Relaxed surfaces of GdBi3O6 (C2/c)

Miller indices refer to the conventional cell with roughly a = 11.3 Å, b = 11.1 Å, c = 5.7 Å, beta = 91.0°. A slab's termination, or an adsorbate's site, needn't be the most stable one. Unless it was free, the lattice is the bulk crystal's, which may come from another functional.

A (110) slab (12 Bi, 4 Gd and 24 O atoms), relaxed in r2SCAN with the first 20 atoms held:
40
Lattice="5.7073 0 0 -0.0523 7.9853 0 0 0 30.4688" pbc="T T F"
Bi 4.204 2.952 11.84
O 3.034 1.228 11.969
Gd 4.228 7.194 12.163
O 0.18 0.84 12.406
O 2.575 4.525 12.477
O 0.102 5.537 12.508
O 2.647 7.05 13.849
Bi 1.35 0.92 14.133
Bi 1.375 5.424 14.16
O 0.174 7.202 14.851
O 5.429 1.741 15.618
Bi 4.305 0.038 16.336
Bi 4.228 3.519 16.309
O 2.956 1.893 16.619
O 5.501 3.406 17.96
O 3.028 4.419 17.992
O 5.475 0.117 18.062
Gd 1.375 1.749 18.306
O 2.569 7.715 18.5
Bi 1.399 5.991 18.629
O 0.006 0.795 8.106
Bi 4.493 2.584 8.416
Bi 4.278 7.225 8.541
O 3.152 0.985 8.796
O 3.163 3.49 10.033
O -0.003 2.639 10.133
O 5.484 7.07 10.21
Gd 1.392 0.799 10.319
O 2.706 6.762 10.421
Bi 1.494 5.006 10.685
Bi 4.109 3.937 19.784
O 2.897 2.181 20.047
Gd 4.262 0.159 20.149
O 0.119 1.871 20.259
O 5.606 6.304 20.336
O 2.44 5.454 20.435
O 2.45 7.958 21.672
Bi 1.325 1.717 21.928
Bi 1.11 6.359 22.053
O 5.65 0.162 22.365
